Relaxed structures from a DFT study of Ni on Ru's site in Ru (P63/mmc)

They can include metastable forms and reference structures, such as a clean host or a free molecule. Learned potentials proposed many of the starting structures, and made any amorphous part.

A periodic cell (NiRu215), relaxed in r2SCAN:
216
Lattice="12.1703 -7.0265 0 0 -14.0531 0 0 0 -17.0541" pbc="T T T"
Ru 9.476 -19.519 -15.988
Ru 8.111 -17.175 -15.988
Ru 10.824 -17.185 -15.988
Ru 1.348 -14.825 -15.988
Ru 4.058 -14.834 -15.988
Ru 6.762 -14.833 -15.988
Ru 9.473 -14.848 -15.988
Ni 0 -12.492 -15.988
Ru 2.694 -12.492 -15.988
Ru 5.393 -12.491 -15.988
Ru 8.114 -12.492 -15.988
Ru 10.817 -12.492 -15.988
Ru 1.347 -10.158 -15.988
Ru 6.762 -10.15 -15.988
Ru 4.059 -10.148 -15.988
Ru 9.475 -10.136 -15.988
Ru 0 -7.806 -15.988
Ru 2.697 -7.822 -15.988
Ru 5.409 -7.806 -15.988
Ru 8.113 -7.808 -15.988
Ru 10.823 -7.798 -15.988
Ru 1.353 -5.465 -15.988
Ru 4.057 -5.465 -15.988
Ru 6.778 -5.464 -15.988
Ru 0 -3.126 -15.988
Ru 2.696 -3.109 -15.988
Ru 5.408 -3.124 -15.988
Ru 10.835 -20.289 -13.856
Ru 9.466 -17.957 -13.86
Ru 2.705 -15.613 -13.858
Ru 5.411 -15.616 -13.857
Ru 8.114 -15.615 -13.856
Ru 10.82 -15.615 -13.858
Ru 1.336 -13.263 -13.856
Ru 4.056 -13.274 -13.858
Ru 6.758 -13.27 -13.859
Ru 9.466 -13.277 -13.859
Ru 0 -10.949 -13.856
Ru 2.704 -10.93 -13.86
Ru 5.409 -10.93 -13.856
Ru 8.117 -10.928 -13.859
Ru 10.818 -10.93 -13.856
Ru 1.351 -8.588 -13.858
Ru 4.056 -8.588 -13.856
Ru 6.759 -8.589 -13.857
Ru 9.465 -8.586 -13.858
Ru 2.704 -6.25 -13.859
Ru 0 -6.244 -13.857
Ru 5.413 -6.244 -13.859
Ru 8.114 -6.247 -13.858
Ru 1.352 -3.903 -13.856
Ru 4.053 -3.901 -13.859
Ru 6.762 -3.904 -13.856
Ru 0 -1.561 -13.86
Ru 8.115 -17.177 -11.727
Ru 10.821 -17.176 -11.729
Ru 1.354 -14.831 -11.729
Ru 4.057 -14.834 -11.727
Ru 6.762 -14.833 -11.725
Ru 9.467 -14.835 -11.726
Ru 0 -12.492 -11.725
Ru 2.703 -12.495 -11.729
Ru 5.408 -12.492 -11.726
Ru 8.114 -12.492 -11.726
Ru 10.817 -12.492 -11.725
Ru 4.056 -10.15 -11.727
Ru 6.762 -10.15 -11.725
Ru 1.349 -10.149 -11.729
Ru 9.466 -10.148 -11.726
Ru 0 -7.807 -11.727
Ru 2.704 -7.808 -11.726
Ru 5.409 -7.807 -11.725
Ru 8.114 -7.807 -11.727
Ru 10.816 -7.805 -11.729
Ru 1.353 -5.465 -11.725
Ru 4.057 -5.465 -11.726
Ru 6.762 -5.465 -11.726
Ru 9.467 -5.468 -11.729
Ru 0 -3.122 -11.727
Ru 2.704 -3.122 -11.726
Ru 5.409 -3.124 -11.725
Ru 9.466 -17.957 -9.599
Ru 5.409 -15.614 -9.593
Ru 8.114 -15.615 -9.594
Ru 10.818 -15.615 -9.594
Ru 1.352 -13.272 -9.595
Ru 4.056 -13.272 -9.594
Ru 6.761 -13.273 -9.593
Ru 9.466 -13.272 -9.593
Ru 0 -10.93 -9.595
Ru 2.704 -10.931 -9.599
Ru 5.408 -10.93 -9.594
Ru 8.113 -10.93 -9.593
Ru 10.818 -10.929 -9.594
Ru 1.353 -8.589 -9.594
Ru 4.056 -8.589 -9.594
Ru 6.761 -8.588 -9.593
Ru 9.467 -8.588 -9.594
Ru 0 -6.246 -9.593
Ru 2.704 -6.246 -9.593
Ru 5.409 -6.246 -9.593
Ru 8.114 -6.245 -9.594
Ru 10.818 -6.246 -9.595
Ru 1.352 -3.903 -9.594
Ru 4.057 -3.903 -9.593
Ru 6.762 -3.904 -9.594
Ru 0 -1.561 -9.599
Ru 2.703 -1.561 -9.594
Ru 8.115 -17.177 -7.461
Ru 10.819 -17.177 -7.461
Ru 4.057 -14.834 -7.461
Ru 6.762 -14.834 -7.461
Ru 9.466 -14.834 -7.461
Ru 0 -12.492 -7.461
Ru 2.703 -12.492 -7.461
Ru 5.408 -12.492 -7.461
Ru 8.114 -12.492 -7.461
Ru 10.818 -12.491 -7.461
Ru 1.351 -10.15 -7.461
Ru 4.055 -10.151 -7.461
Ru 6.761 -10.149 -7.461
Ru 9.466 -10.149 -7.461
Ru 0 -7.807 -7.461
Ru 2.704 -7.808 -7.461
Ru 5.409 -7.808 -7.461
Ru 8.114 -7.807 -7.461
Ru 10.818 -7.806 -7.461
Ru 1.352 -5.465 -7.461
Ru 4.057 -5.465 -7.461
Ru 6.762 -5.465 -7.461
Ru 9.467 -5.466 -7.461
Ru 0 -3.121 -7.461
Ru 2.704 -3.122 -7.461
Ru 5.41 -3.123 -7.461
Ru 1.352 -0.779 -7.461
Ru 9.466 -17.957 -5.324
Ru 5.409 -15.614 -5.329
Ru 8.114 -15.615 -5.329
Ru 10.818 -15.615 -5.329
Ru 1.352 -13.272 -5.328
Ru 4.056 -13.272 -5.329
Ru 6.761 -13.273 -5.329
Ru 9.466 -13.272 -5.329
Ru 0 -10.93 -5.328
Ru 2.704 -10.931 -5.324
Ru 5.408 -10.93 -5.329
Ru 8.113 -10.93 -5.329
Ru 10.818 -10.929 -5.329
Ru 1.353 -8.589 -5.329
Ru 4.056 -8.589 -5.329
Ru 6.761 -8.588 -5.329
Ru 9.467 -8.588 -5.329
Ru 0 -6.246 -5.329
Ru 2.704 -6.246 -5.329
Ru 5.409 -6.246 -5.329
Ru 8.114 -6.245 -5.329
Ru 10.818 -6.246 -5.328
Ru 1.352 -3.903 -5.329
Ru 4.057 -3.903 -5.329
Ru 6.762 -3.904 -5.329
Ru 0 -1.561 -5.324
Ru 2.703 -1.561 -5.329
Ru 8.115 -17.177 -3.195
Ru 10.821 -17.176 -3.194
Ru 1.354 -14.831 -3.194
Ru 4.057 -14.834 -3.195
Ru 6.762 -14.833 -3.197
Ru 9.467 -14.835 -3.197
Ru 0 -12.492 -3.197
Ru 2.703 -12.495 -3.194
Ru 5.408 -12.492 -3.197
Ru 8.114 -12.492 -3.196
Ru 10.817 -12.492 -3.197
Ru 4.056 -10.15 -3.195
Ru 6.762 -10.15 -3.197
Ru 1.349 -10.149 -3.194
Ru 9.466 -10.148 -3.197
Ru 0 -7.807 -3.195
Ru 2.704 -7.808 -3.197
Ru 5.409 -7.807 -3.197
Ru 8.114 -7.807 -3.195
Ru 10.816 -7.805 -3.194
Ru 1.353 -5.465 -3.197
Ru 4.057 -5.465 -3.196
Ru 6.762 -5.465 -3.197
Ru 9.467 -5.468 -3.194
Ru 0 -3.122 -3.195
Ru 2.704 -3.122 -3.197
Ru 5.409 -3.124 -3.197
Ru 10.835 -20.289 -1.066
Ru 9.466 -17.957 -1.063
Ru 2.705 -15.613 -1.065
Ru 5.411 -15.616 -1.066
Ru 8.114 -15.615 -1.067
Ru 10.82 -15.615 -1.065
Ru 1.336 -13.263 -1.066
Ru 4.056 -13.274 -1.065
Ru 6.758 -13.27 -1.063
Ru 9.466 -13.277 -1.063
Ru 0 -10.949 -1.066
Ru 2.704 -10.93 -1.063
Ru 5.409 -10.93 -1.067
Ru 8.117 -10.928 -1.063
Ru 10.818 -10.93 -1.067
Ru 1.351 -8.588 -1.065
Ru 4.056 -8.588 -1.067
Ru 6.759 -8.589 -1.066
Ru 9.465 -8.586 -1.065
Ru 2.704 -6.25 -1.063
Ru 0 -6.244 -1.066
Ru 5.413 -6.244 -1.063
Ru 8.114 -6.247 -1.065
Ru 1.352 -3.903 -1.067
Ru 4.053 -3.901 -1.063
Ru 6.762 -3.904 -1.067
Ru 0 -1.561 -1.063
